Relaxed structures from a DFT study of an adlayer of atomic O on Ni/Si-terminated NiSi(010) (axes b < a < c)

They can include metastable forms and reference structures, such as a clean host or a free molecule. Learned potentials proposed many of the starting structures, and made any amorphous part.

A slab (Ni40OSi40), relaxed in rev-vdW-DF2 with the first 32 atoms held:
81
Lattice="11.2008 0 0 -5.6004 10.3126 0 0 0 22.5" pbc="T T F"
Ni 1.742 0.04 6
Ni 7.342 0.04 6
Si -0.473 0.931 6
Si 5.128 0.931 6
Ni 1.058 2.618 6
Ni 6.659 2.618 6
Si 3.273 3.509 6
Si 8.873 3.509 6
Ni 1.742 5.196 6
Ni 7.343 5.196 6
Si -0.473 6.087 6
Si 5.128 6.087 6
Ni 1.058 7.774 6
Ni 6.659 7.774 6
Si -2.328 8.666 6
Si 3.273 8.666 6
Si 2.328 1.647 7.682
Si 7.928 1.647 7.682
Ni -1.058 2.538 7.682
Ni 4.542 2.538 7.682
Si 0.473 4.225 7.682
Si 6.073 4.225 7.682
Ni -1.742 5.117 7.682
Ni 3.858 5.117 7.682
Si -3.273 6.803 7.682
Si 2.328 6.803 7.682
Ni -1.058 7.695 7.682
Ni 4.542 7.695 7.682
Si 0.473 9.382 7.682
Si 6.073 9.382 7.682
Ni -1.742 10.273 7.682
Ni 3.858 10.273 7.682
Si -0.443 0.893 9.341
Ni 1.066 2.624 9.328
Si 3.249 3.518 9.328
Si 8.832 3.554 9.304
Ni 1.734 5.216 9.348
Si 5.147 6.116 9.327
Ni 1.041 7.784 9.349
Ni 1.749 0.038 9.387
Ni 7.34 0.042 9.368
Si 5.133 0.924 9.352
Ni 6.655 2.629 9.365
Ni 7.35 5.224 9.368
Si -0.497 6.091 9.395
Ni 6.672 7.785 9.365
Si -2.325 8.655 9.368
Si 3.276 8.69 9.368
Ni -1.053 2.557 10.831
Ni 3.87 5.143 10.947
Si 7.963 1.642 11.011
Si 2.364 1.68 11.023
Ni 4.527 2.539 10.972
Si 0.491 4.212 11.028
Si 6.035 4.249 11.008
Si 2.341 6.82 11.011
Ni 4.526 7.696 11.029
Si 0.435 9.351 11.034
Ni -1.762 10.273 11.045
Ni 9.531 0.003 11.112
Ni -1.7 5.076 11.147
Si -3.28 6.757 11.098
Ni -1.111 7.686 11.094
Si 6.069 9.352 11.056
Ni 7.329 0.067 12.522
Ni 6.622 2.649 12.498
Ni 1.804 5.236 12.547
Ni 1.618 0.178 12.587
Si 5.208 0.902 12.641
Ni 1.24 2.744 12.589
Ni 7.332 5.139 12.602
Ni 1.086 7.808 12.577
Ni 6.598 7.766 12.598
Si 3.195 8.659 12.647
Si -0.502 1.257 12.722
Si 8.81 3.34 12.712
Si 3.399 3.59 12.719
Si 5.173 5.969 12.704
Si -0.325 6.067 12.682
Si -2.534 8.712 12.664
O 9.802 2.351 13.707

A slab (Ni40OSi40), relaxed in rev-vdW-DF2 with the first 32 atoms held:
81
Lattice="11.2008 0 0 -5.6004 10.3126 0 0 0 22.5" pbc="T T F"
Ni 1.742 0.04 6
Ni 7.342 0.04 6
Si -0.473 0.931 6
Si 5.128 0.931 6
Ni 1.058 2.618 6
Ni 6.659 2.618 6
Si 3.273 3.509 6
Si 8.873 3.509 6
Ni 1.742 5.196 6
Ni 7.343 5.196 6
Si -0.473 6.087 6
Si 5.128 6.087 6
Ni 1.058 7.774 6
Ni 6.659 7.774 6
Si -2.328 8.666 6
Si 3.273 8.666 6
Si 2.328 1.647 7.682
Si 7.928 1.647 7.682
Ni -1.058 2.538 7.682
Ni 4.542 2.538 7.682
Si 0.473 4.225 7.682
Si 6.073 4.225 7.682
Ni -1.742 5.117 7.682
Ni 3.858 5.117 7.682
Si -3.273 6.803 7.682
Si 2.328 6.803 7.682
Ni -1.058 7.695 7.682
Ni 4.542 7.695 7.682
Si 0.473 9.382 7.682
Si 6.073 9.382 7.682
Ni -1.742 10.273 7.682
Ni 3.858 10.273 7.682
Ni 7.334 0.044 9.348
Si -0.434 0.917 9.343
Ni 1.063 2.628 9.344
Ni 6.634 2.635 9.326
Si 3.27 3.518 9.345
Si 8.846 3.543 9.325
Si 5.138 6.105 9.348
Si 3.253 8.668 9.343
Ni 1.76 0.04 9.37
Si 5.123 0.927 9.361
Ni 1.742 5.206 9.357
Ni 7.344 5.217 9.381
Si -0.475 6.094 9.378
Ni 1.047 7.79 9.363
Ni 6.673 7.787 9.368
Si -2.307 8.671 9.373
Ni -1.065 2.539 10.907
Si 2.352 1.661 11.026
Si 7.904 1.661 10.968
Ni 4.523 2.518 11.024
Si 6.042 4.203 11.032
Ni 3.864 5.124 11.012
Si 2.332 6.799 11.032
Ni 4.525 7.708 11.017
Si 6.043 9.397 11.031
Ni 3.887 10.29 10.991
Si 0.504 4.184 11.051
Ni -1.698 5.104 11.084
Si -3.248 6.791 11.069
Ni -1.071 7.717 11.081
Si 0.519 9.391 11.088
Ni -1.723 10.282 11.08
Ni 1.663 0.116 12.596
Ni 7.522 0.128 12.641
Ni 1.115 2.609 12.618
Ni 6.655 2.643 12.555
Ni 1.758 5.229 12.584
Ni 7.34 5.184 12.563
Si 5.214 6.039 12.644
Ni 1.089 7.809 12.598
Ni 6.628 7.806 12.56
Si 5.293 0.871 12.694
Si 8.808 3.423 12.718
Si 3.216 3.502 12.668
Si -0.359 6.074 12.677
Si 3.222 8.582 12.693
Si -2.471 8.702 12.676
Si 9.911 1.244 12.892
O 0.231 1.1 13.553

A slab (Ni40O4Si40), relaxed in rev-vdW-DF2 with the first 32 atoms held:
84
Lattice="11.2008 0 0 -5.6004 10.3126 0 0 0 22.5" pbc="T T F"
Ni 1.742 0.04 6
Ni 7.342 0.04 6
Si -0.473 0.931 6
Si 5.128 0.931 6
Ni 1.058 2.618 6
Ni 6.659 2.618 6
Si 3.273 3.509 6
Si 8.873 3.509 6
Ni 1.742 5.196 6
Ni 7.343 5.196 6
Si -0.473 6.087 6
Si 5.128 6.087 6
Ni 1.058 7.774 6
Ni 6.659 7.774 6
Si -2.328 8.666 6
Si 3.273 8.666 6
Si 2.328 1.647 7.682
Si 7.928 1.647 7.682
Ni -1.058 2.538 7.682
Ni 4.542 2.538 7.682
Si 0.473 4.225 7.682
Si 6.073 4.225 7.682
Ni -1.742 5.117 7.682
Ni 3.858 5.117 7.682
Si -3.273 6.803 7.682
Si 2.328 6.803 7.682
Ni -1.058 7.695 7.682
Ni 4.542 7.695 7.682
Si 0.473 9.382 7.682
Si 6.073 9.382 7.682
Ni -1.742 10.273 7.682
Ni 3.858 10.273 7.682
Ni 1.739 0.064 9.341
Ni 7.339 0.064 9.341
Si -0.435 0.989 9.296
Si 5.165 0.989 9.296
Ni 1.053 7.767 9.348
Ni 6.654 7.767 9.349
Si -2.382 8.65 9.283
Si 3.218 8.65 9.282
Ni 1.058 2.65 9.368
Ni 6.658 2.65 9.368
Si 3.305 3.531 9.407
Si 8.905 3.531 9.406
Ni 1.73 5.183 9.41
Ni 7.331 5.183 9.41
Si -0.474 6.052 9.376
Si 5.127 6.052 9.376
Ni -1.716 10.271 10.795
Ni 3.885 10.27 10.795
Ni -1.059 7.737 10.926
Ni 4.54 7.737 10.925
Si 2.326 1.63 11.016
Si 7.927 1.63 11.016
Si -3.197 6.815 10.983
Si 2.403 6.815 10.983
Si 0.446 9.406 10.975
Si 6.046 9.405 10.975
Si 0.423 4.174 11.085
Si 6.023 4.174 11.084
Ni -1.13 2.489 11.154
Ni 4.47 2.489 11.155
Ni -1.706 5.146 11.165
Ni 3.894 5.146 11.165
Ni 1.732 0.04 12.541
Ni 7.333 0.04 12.54
Ni 1.625 5.334 12.544
Ni 7.226 5.333 12.544
Ni 1.267 7.93 12.486
Ni 6.868 7.93 12.486
Ni 0.986 2.542 12.567
Ni 6.586 2.542 12.566
Si 5.131 0.731 12.676
Si 10.731 0.732 12.675
Si 3.02 3.538 12.65
Si 8.621 3.537 12.65
Si -0.435 6.398 12.735
Si 5.166 6.399 12.734
Si 3.463 8.535 12.949
Si -2.137 8.535 12.952
O -1.604 10.068 13.547
O 3.994 10.068 13.544
O -1.313 7.345 13.856
O 4.288 7.347 13.854

A slab (Ni40O4Si40), relaxed in rev-vdW-DF2 with the first 32 atoms held:
84
Lattice="11.2008 0 0 -5.6004 10.3126 0 0 0 22.5" pbc="T T F"
Ni 1.742 0.04 6
Ni 7.342 0.04 6
Si -0.473 0.931 6
Si 5.128 0.931 6
Ni 1.058 2.618 6
Ni 6.659 2.618 6
Si 3.273 3.509 6
Si 8.873 3.509 6
Ni 1.742 5.196 6
Ni 7.343 5.196 6
Si -0.473 6.087 6
Si 5.128 6.087 6
Ni 1.058 7.774 6
Ni 6.659 7.774 6
Si -2.328 8.666 6
Si 3.273 8.666 6
Si 2.328 1.647 7.682
Si 7.928 1.647 7.682
Ni -1.058 2.538 7.682
Ni 4.542 2.538 7.682
Si 0.473 4.225 7.682
Si 6.073 4.225 7.682
Ni -1.742 5.117 7.682
Ni 3.858 5.117 7.682
Si -3.273 6.803 7.682
Si 2.328 6.803 7.682
Ni -1.058 7.695 7.682
Ni 4.542 7.695 7.682
Si 0.473 9.382 7.682
Si 6.073 9.382 7.682
Ni -1.742 10.273 7.682
Ni 3.858 10.273 7.682
Ni 7.319 0.03 9.347
Si 5.147 0.888 9.335
Si -0.445 1.014 9.313
Ni 6.659 2.618 9.319
Si 3.258 3.581 9.319
Ni 7.344 5.194 9.335
Si -0.447 6.135 9.315
Ni 6.668 7.777 9.337
Si 3.221 8.633 9.299
Ni 1.764 0.057 9.383
Ni 1.075 2.654 9.376
Si 8.863 3.447 9.37
Ni 1.719 5.208 9.412
Si 5.127 6.062 9.376
Ni 1.056 7.789 9.41
Si -2.278 8.686 9.414
Ni 4.573 2.551 10.835
Ni -1.75 5.112 10.847
Ni 3.836 10.291 10.767
Si 5.963 9.382 10.913
Si 7.858 1.584 11.013
Si 2.408 1.666 10.989
Si 0.366 4.165 11.044
Si 6.079 4.21 10.999
Si -3.211 6.806 10.979
Ni 4.493 7.703 10.964
Ni 3.969 0.015 11.139
Si 2.392 6.788 11.05
Si 0.498 9.395 11.106
Ni 3.951 5.089 11.19
Ni -1.026 7.671 11.154
Ni -1.253 2.522 11.28
Ni 1.684 0.051 12.376
Ni 6.689 7.865 12.411
Ni 1.011 2.541 12.477
Ni 1.779 5.127 12.465
Si 10.704 0.728 12.634
Ni 6.921 2.814 12.596
Ni 7.131 5.38 12.553
Ni 1.176 7.833 12.595
Si -2.426 8.707 12.633
Ni 7.196 0.162 12.704
Si 3.203 3.318 12.694
Si -0.331 5.977 12.69
Si 5.16 1.322 12.762
Si 8.945 3.977 12.832
Si 5.017 6.368 12.818
Si 3.387 8.524 12.989
O 3.99 10.049 13.521
O 4.195 2.368 13.722
O -1.337 5.077 13.755
O 4.153 7.321 13.934

A slab (Ni40O4Si40), relaxed in rev-vdW-DF2 with the first 32 atoms held:
84
Lattice="11.2008 0 0 -5.6004 10.3126 0 0 0 22.5" pbc="T T F"
Ni 1.742 0.04 6
Ni 7.342 0.04 6
Si -0.473 0.931 6
Si 5.128 0.931 6
Ni 1.058 2.618 6
Ni 6.659 2.618 6
Si 3.273 3.509 6
Si 8.873 3.509 6
Ni 1.742 5.196 6
Ni 7.343 5.196 6
Si -0.473 6.087 6
Si 5.128 6.087 6
Ni 1.058 7.774 6
Ni 6.659 7.774 6
Si -2.328 8.666 6
Si 3.273 8.666 6
Si 2.328 1.647 7.682
Si 7.928 1.647 7.682
Ni -1.058 2.538 7.682
Ni 4.542 2.538 7.682
Si 0.473 4.225 7.682
Si 6.073 4.225 7.682
Ni -1.742 5.117 7.682
Ni 3.858 5.117 7.682
Si -3.273 6.803 7.682
Si 2.328 6.803 7.682
Ni -1.058 7.695 7.682
Ni 4.542 7.695 7.682
Si 0.473 9.382 7.682
Si 6.073 9.382 7.682
Ni -1.742 10.273 7.682
Ni 3.858 10.273 7.682
Ni 7.335 0.045 9.347
Si 5.19 0.915 9.276
Si -0.449 0.987 9.309
Ni 6.679 2.636 9.314
Si 3.241 3.587 9.303
Si 3.215 8.637 9.295
Ni 1.744 0.049 9.358
Ni 1.042 2.659 9.388
Si 8.897 3.511 9.395
Ni 1.702 5.205 9.401
Ni 7.367 5.205 9.366
Si 5.141 6.049 9.379
Si -0.517 6.106 9.401
Ni 1.053 7.763 9.412
Ni 6.67 7.769 9.351
Si -2.322 8.651 9.362
Ni 4.556 2.555 10.758
Ni 3.829 10.28 10.788
Si 2.426 1.672 10.943
Ni 4.524 7.7 10.938
Si 5.976 9.371 10.941
Ni -1.689 10.31 10.94
Si 6.11 4.19 11.006
Si -3.224 6.811 11.031
Si 2.418 6.755 11.032
Si 0.455 9.445 11.033
Si 7.839 1.634 11.063
Si 0.381 4.18 11.078
Ni -1.756 5.118 11.133
Ni -1.057 7.742 11.127
Ni -1.195 2.499 11.193
Ni 3.993 5.096 11.211
Ni 1.672 0.105 12.359
Ni 1.061 2.541 12.464
Ni 1.818 5.117 12.5
Ni 1.23 7.903 12.497
Ni 6.839 7.945 12.529
Si 10.7 0.763 12.633
Ni 6.535 2.627 12.618
Si 3.271 3.294 12.636
Ni 7.187 5.34 12.586
Si -0.212 6.135 12.599
Ni 7.19 0.121 12.651
Si 8.596 3.548 12.719
Si 5.133 6.415 12.794
Si -2.257 8.939 12.755
Si 4.955 0.768 12.953
Si 3.414 8.576 12.96
O 4.43 2.324 13.522
O 4 10.097 13.536
O 4.242 7.388 13.873
O -1.401 9.883 13.899

A slab (Ni40O4Si40), relaxed in rev-vdW-DF2 with the first 32 atoms held:
84
Lattice="11.2008 0 0 -5.6004 10.3126 0 0 0 22.5" pbc="T T F"
Ni 1.742 0.04 6
Ni 7.342 0.04 6
Si -0.473 0.931 6
Si 5.128 0.931 6
Ni 1.058 2.618 6
Ni 6.659 2.618 6
Si 3.273 3.509 6
Si 8.873 3.509 6
Ni 1.742 5.196 6
Ni 7.343 5.196 6
Si -0.473 6.087 6
Si 5.128 6.087 6
Ni 1.058 7.774 6
Ni 6.659 7.774 6
Si -2.328 8.666 6
Si 3.273 8.666 6
Si 2.328 1.647 7.682
Si 7.928 1.647 7.682
Ni -1.058 2.538 7.682
Ni 4.542 2.538 7.682
Si 0.473 4.225 7.682
Si 6.073 4.225 7.682
Ni -1.742 5.117 7.682
Ni 3.858 5.117 7.682
Si -3.273 6.803 7.682
Si 2.328 6.803 7.682
Ni -1.058 7.695 7.682
Ni 4.542 7.695 7.682
Si 0.473 9.382 7.682
Si 6.073 9.382 7.682
Ni -1.742 10.273 7.682
Ni 3.858 10.273 7.682
Si -0.423 0.906 9.311
Si 5.135 0.983 9.326
Ni 1.08 2.619 9.341
Si 8.841 3.589 9.306
Ni 1.736 5.193 9.35
Si 5.148 6.094 9.315
Ni 1.038 7.772 9.333
Ni 1.759 0.032 9.354
Ni 7.349 0.064 9.371
Ni 6.651 2.645 9.373
Si 3.26 3.449 9.379
Ni 7.329 5.22 9.399
Si -0.508 6.085 9.415
Ni 6.67 7.773 9.376
Si -2.349 8.624 9.352
Si 3.279 8.696 9.364
Ni -1.032 2.584 10.804
Ni 3.832 5.099 10.911
Si 0.426 9.348 10.95
Ni -1.722 10.255 10.872
Si 8.019 1.691 10.969
Si 0.493 4.225 11.025
Si 5.968 4.171 11.029
Si 2.383 6.818 10.962
Ni 4.566 7.674 10.982
Si 6.073 9.404 11.015
Ni 9.575 0.017 11.062
Si 2.28 1.54 11.096
Si -3.269 6.798 11.108
Ni -1.131 7.728 11.102
Ni 4.424 2.458 11.191
Ni -1.658 5.127 11.246
Ni 7.429 0.036 12.341
Ni 6.638 2.566 12.495
Ni 7.314 5.11 12.509
Ni 1.179 7.861 12.477
Ni 1.233 2.766 12.588
Ni 1.684 5.33 12.551
Ni 6.519 7.785 12.574
Si 3.303 8.655 12.633
Si 5.283 0.724 12.655
Si -0.539 1.3 12.695
Si 8.811 3.358 12.689
Si 5.15 5.938 12.675
Ni 1.43 0.122 12.78
Si 3.348 3.761 12.818
Si -0.436 6.298 12.839
Si -1.768 8.595 13.236
O -3.372 8.822 13.548
O 9.78 2.365 13.702
O -1.058 10.02 13.775
O -1.208 7.23 14.053

A slab (Ni40O8Si40), relaxed in rev-vdW-DF2 with the first 32 atoms held:
88
Lattice="11.2008 0 0 -5.6004 10.3126 0 0 0 22.5" pbc="T T F"
Ni 1.742 0.04 6
Ni 7.342 0.04 6
Si -0.473 0.931 6
Si 5.128 0.931 6
Ni 1.058 2.618 6
Ni 6.659 2.618 6
Si 3.273 3.509 6
Si 8.873 3.509 6
Ni 1.742 5.196 6
Ni 7.343 5.196 6
Si -0.473 6.087 6
Si 5.128 6.087 6
Ni 1.058 7.774 6
Ni 6.659 7.774 6
Si -2.328 8.666 6
Si 3.273 8.666 6
Si 2.328 1.647 7.682
Si 7.928 1.647 7.682
Ni -1.058 2.538 7.682
Ni 4.542 2.538 7.682
Si 0.473 4.225 7.682
Si 6.073 4.225 7.682
Ni -1.742 5.117 7.682
Ni 3.858 5.117 7.682
Si -3.273 6.803 7.682
Si 2.328 6.803 7.682
Ni -1.058 7.695 7.682
Ni 4.542 7.695 7.682
Si 0.473 9.382 7.682
Si 6.073 9.382 7.682
Ni -1.742 10.273 7.682
Ni 3.858 10.273 7.682
Ni 1.743 0.043 9.324
Si 5.188 0.905 9.274
Ni 1.041 2.643 9.336
Ni 6.678 2.622 9.339
Si 3.257 3.588 9.305
Ni 7.371 5.181 9.326
Si -0.468 6.128 9.337
Si 3.236 8.704 9.316
Ni 7.327 0.052 9.387
Si -0.492 0.996 9.375
Si 8.879 3.447 9.386
Ni 1.72 5.207 9.409
Si 5.131 6.083 9.37
Ni 1.06 7.781 9.403
Ni 6.669 7.776 9.376
Si -2.337 8.597 9.373
Ni 4.57 2.528 10.783
Si 2.423 1.694 10.888
Ni -1.7 5.067 10.897
Ni 4.525 7.771 10.938
Si 6.002 9.447 10.947
Ni -1.745 10.273 10.872
Si 6.083 4.254 10.961
Si -3.295 6.661 11.05
Si 2.415 6.799 11.019
Si 0.382 9.363 11.039
Ni 3.86 10.297 10.962
Si 7.876 1.654 11.08
Si 0.431 4.113 11.057
Ni 3.993 5.123 11.204
Ni -1.131 7.622 11.209
Ni -1.211 2.518 11.273
Ni 1.756 0.114 12.408
Ni 1.838 5.134 12.438
Ni 1.173 2.539 12.513
Ni 6.518 2.638 12.519
Ni 1.115 7.79 12.518
Ni 6.811 7.943 12.457
Ni 7.166 0.069 12.573
Si 3.3 3.337 12.63
Ni 6.957 5.368 12.746
Si -0.296 5.939 12.664
Si -2.241 8.89 12.736
Si 5.027 6.499 12.77
Si 4.961 0.882 12.896
Si 3.261 8.561 12.94
Si 10.158 1.111 13.23
Si -1.918 3.62 13.307
O 0.556 0.945 13.572
O 4.333 2.356 13.583
O 7.67 3.832 13.559
O 3.646 10.061 13.665
O -1.143 5.023 13.796
O -1.458 9.98 13.786
O 4.131 7.417 13.864
O 9.629 2.307 14.258

A slab (Ni40O8Si40), relaxed in rev-vdW-DF2 with the first 32 atoms held:
88
Lattice="11.2008 0 0 -5.6004 10.3126 0 0 0 22.5" pbc="T T F"
Ni 1.742 0.04 6
Ni 7.342 0.04 6
Si -0.473 0.931 6
Si 5.128 0.931 6
Ni 1.058 2.618 6
Ni 6.659 2.618 6
Si 3.273 3.509 6
Si 8.873 3.509 6
Ni 1.742 5.196 6
Ni 7.343 5.196 6
Si -0.473 6.087 6
Si 5.128 6.087 6
Ni 1.058 7.774 6
Ni 6.659 7.774 6
Si -2.328 8.666 6
Si 3.273 8.666 6
Si 2.328 1.647 7.682
Si 7.928 1.647 7.682
Ni -1.058 2.538 7.682
Ni 4.542 2.538 7.682
Si 0.473 4.225 7.682
Si 6.073 4.225 7.682
Ni -1.742 5.117 7.682
Ni 3.858 5.117 7.682
Si -3.273 6.803 7.682
Si 2.328 6.803 7.682
Ni -1.058 7.695 7.682
Ni 4.542 7.695 7.682
Si 0.473 9.382 7.682
Si 6.073 9.382 7.682
Ni -1.742 10.273 7.682
Ni 3.858 10.273 7.682
Si 5.237 6.122 9.23
Si 3.211 3.506 9.276
Ni 7.399 5.185 9.345
Si -0.46 6.107 9.321
Si 3.209 8.708 9.296
Ni 1.756 0.043 9.373
Ni 7.306 0.057 9.395
Si 5.127 0.913 9.352
Si -0.49 0.976 9.392
Ni 1.033 2.622 9.36
Ni 6.672 2.616 9.352
Si 8.9 3.443 9.408
Ni 1.704 5.202 9.351
Ni 1.026 7.8 9.384
Ni 6.707 7.801 9.362
Si -2.29 8.654 9.402
Ni 3.875 5.184 10.722
Ni 4.502 7.703 10.835
Ni 4.544 2.593 10.909
Si 5.982 4.32 10.912
Ni -1.65 5.068 10.915
Si 7.949 1.642 11.04
Si 2.415 1.707 10.956
Si 2.353 6.815 10.97
Si 6.016 9.401 10.977
Ni 3.864 10.235 10.99
Si 0.508 4.128 11.08
Si -3.289 6.671 11.073
Si 0.402 9.345 11.076
Ni -1.72 10.275 11.085
Ni -1.087 7.596 11.168
Ni -1.136 2.508 11.293
Ni 1.784 0.085 12.438
Ni 6.633 2.769 12.434
Ni 1.888 5.174 12.499
Ni 6.572 7.756 12.459
Ni 7.21 0.101 12.557
Ni 1.272 2.631 12.62
Ni 1.181 7.809 12.565
Si -2.515 8.618 12.6
Si 5.123 1.12 12.708
Ni 6.919 5.3 12.686
Si -0.237 5.969 12.672
Si 4.795 6.042 12.745
Si 3.441 3.258 12.909
Si 3.342 8.664 12.864
Si 10.256 1.12 13.295
Si -1.807 3.626 13.311
O 7.781 3.863 13.518
O 3.803 4.837 13.504
O 0.659 0.999 13.63
O 4.359 7.468 13.565
O 3.806 10.048 13.748
O 4.277 2.108 13.834
O -1.052 5.036 13.81
O 9.707 2.331 14.295

A slab (Ni40O8Si40), relaxed in rev-vdW-DF2 with the first 32 atoms held:
88
Lattice="11.2008 0 0 -5.6004 10.3126 0 0 0 22.5" pbc="T T F"
Ni 1.742 0.04 6
Ni 7.342 0.04 6
Si -0.473 0.931 6
Si 5.128 0.931 6
Ni 1.058 2.618 6
Ni 6.659 2.618 6
Si 3.273 3.509 6
Si 8.873 3.509 6
Ni 1.742 5.196 6
Ni 7.343 5.196 6
Si -0.473 6.087 6
Si 5.128 6.087 6
Ni 1.058 7.774 6
Ni 6.659 7.774 6
Si -2.328 8.666 6
Si 3.273 8.666 6
Si 2.328 1.647 7.682
Si 7.928 1.647 7.682
Ni -1.058 2.538 7.682
Ni 4.542 2.538 7.682
Si 0.473 4.225 7.682
Si 6.073 4.225 7.682
Ni -1.742 5.117 7.682
Ni 3.858 5.117 7.682
Si -3.273 6.803 7.682
Si 2.328 6.803 7.682
Ni -1.058 7.695 7.682
Ni 4.542 7.695 7.682
Si 0.473 9.382 7.682
Si 6.073 9.382 7.682
Ni -1.742 10.273 7.682
Ni 3.858 10.273 7.682
Ni 1.73 0.054 9.345
Si 5.195 0.899 9.286
Ni 1.051 2.629 9.347
Ni 6.665 2.635 9.342
Si 8.837 3.49 9.329
Si 3.249 3.575 9.309
Si -0.42 6.067 9.319
Si -2.391 8.656 9.286
Si 3.259 8.687 9.341
Ni 7.353 0.053 9.371
Si -0.466 0.954 9.351
Ni 1.74 5.21 9.413
Ni 7.332 5.202 9.355
Si 5.104 6.093 9.39
Ni 1.084 7.776 9.37
Ni 6.645 7.79 9.375
Ni 4.553 2.512 10.783
Ni -1.072 7.682 10.848
Si 2.421 1.653 10.928
Ni -1.712 5.08 10.941
Ni -1.708 10.235 10.903
Ni 9.462 0.01 10.994
Ni -1.155 2.524 11.029
Si 0.43 4.149 11.046
Si 6.054 4.223 11.006
Si -3.19 6.766 10.97
Ni 4.524 7.758 11.003
Si 0.451 9.374 11.013
Si 6.004 9.453 11.018
Si 7.877 1.657 11.06
Si 2.374 6.812 11.053
Ni 3.936 5.135 11.214
Ni 1.789 0.062 12.489
Ni 1.153 2.54 12.511
Ni 1.655 5.221 12.537
Ni 6.888 7.912 12.452
Ni 7.134 0.118 12.598
Ni 6.657 2.728 12.58
Si 3.248 3.399 12.615
Ni 7.216 5.296 12.561
Ni 1.128 7.818 12.573
Si 5.159 6.402 12.79
Si 4.966 0.921 12.894
Si -0.565 5.963 12.892
Si -2.109 8.675 12.86
Si 8.892 3.607 12.953
Si 3.302 8.457 13.017
Si 10.027 0.96 13.126
O 0.432 1.013 13.492
O 4.377 2.43 13.507
O -1.019 7.5 13.514
O -1.58 10.073 13.706
O -1.516 4.876 13.769
O 3.674 9.921 13.798
O 9.314 2.265 13.88
O 4.196 7.281 13.882

A slab (Ni40O12Si40), relaxed in rev-vdW-DF2 with the first 32 atoms held:
92
Lattice="11.2008 0 0 -5.6004 10.3126 0 0 0 22.5" pbc="T T F"
Ni 1.742 0.04 6
Ni 7.342 0.04 6
Si -0.473 0.931 6
Si 5.128 0.931 6
Ni 1.058 2.618 6
Ni 6.659 2.618 6
Si 3.273 3.509 6
Si 8.873 3.509 6
Ni 1.742 5.196 6
Ni 7.343 5.196 6
Si -0.473 6.087 6
Si 5.128 6.087 6
Ni 1.058 7.774 6
Ni 6.659 7.774 6
Si -2.328 8.666 6
Si 3.273 8.666 6
Si 2.328 1.647 7.682
Si 7.928 1.647 7.682
Ni -1.058 2.538 7.682
Ni 4.542 2.538 7.682
Si 0.473 4.225 7.682
Si 6.073 4.225 7.682
Ni -1.742 5.117 7.682
Ni 3.858 5.117 7.682
Si -3.273 6.803 7.682
Si 2.328 6.803 7.682
Ni -1.058 7.695 7.682
Ni 4.542 7.695 7.682
Si 0.473 9.382 7.682
Si 6.073 9.382 7.682
Ni -1.742 10.273 7.682
Ni 3.858 10.273 7.682
Ni 1.048 2.629 9.336
Ni 6.649 2.629 9.337
Si 3.265 3.521 9.339
Si 8.865 3.521 9.338
Ni 1.049 7.785 9.337
Ni 6.649 7.785 9.337
Si -2.336 8.678 9.338
Si 3.264 8.678 9.338
Ni 1.742 0.038 9.366
Ni 7.343 0.038 9.366
Si -0.459 0.933 9.366
Si 5.142 0.933 9.365
Ni 1.742 5.194 9.366
Ni 7.342 5.194 9.366
Si -0.459 6.089 9.366
Si 5.141 6.089 9.366
Si 2.362 1.662 10.955
Si 7.963 1.661 10.955
Ni -1.108 2.528 11.003
Ni 4.493 2.528 11.005
Si 0.435 4.192 11.011
Si 6.036 4.192 11.011
Si -3.237 6.818 10.955
Si 2.363 6.818 10.955
Ni -1.107 7.684 11.003
Ni 4.493 7.684 11.004
Si 0.436 9.35 11.011
Si 6.035 9.349 11.011
Ni -1.717 5.108 11.05
Ni 3.883 5.108 11.051
Ni -1.717 10.265 11.05
Ni 3.883 10.265 11.051
Ni 1.72 0.041 12.484
Ni 7.32 0.041 12.485
Ni 1.113 2.634 12.526
Ni 6.714 2.635 12.526
Ni 1.72 5.196 12.485
Ni 7.32 5.197 12.484
Ni 1.114 7.791 12.525
Ni 6.715 7.791 12.525
Si 3.283 3.523 12.925
Si 8.882 3.522 12.924
Si -2.318 8.679 12.924
Si 3.281 8.678 12.925
Si 4.456 0.902 13.173
Si 10.055 0.901 13.174
Si -1.145 6.058 13.173
Si 4.456 6.058 13.174
O 0.457 1.1 13.474
O 6.058 1.101 13.475
O 0.457 6.256 13.473
O 6.059 6.257 13.474
O 3.647 2.176 13.847
O 9.25 2.177 13.847
O -1.951 7.333 13.847
O 3.649 7.333 13.848
O -1.703 4.706 13.954
O 3.9 4.706 13.955
O -1.702 9.862 13.953
O 3.898 9.862 13.955
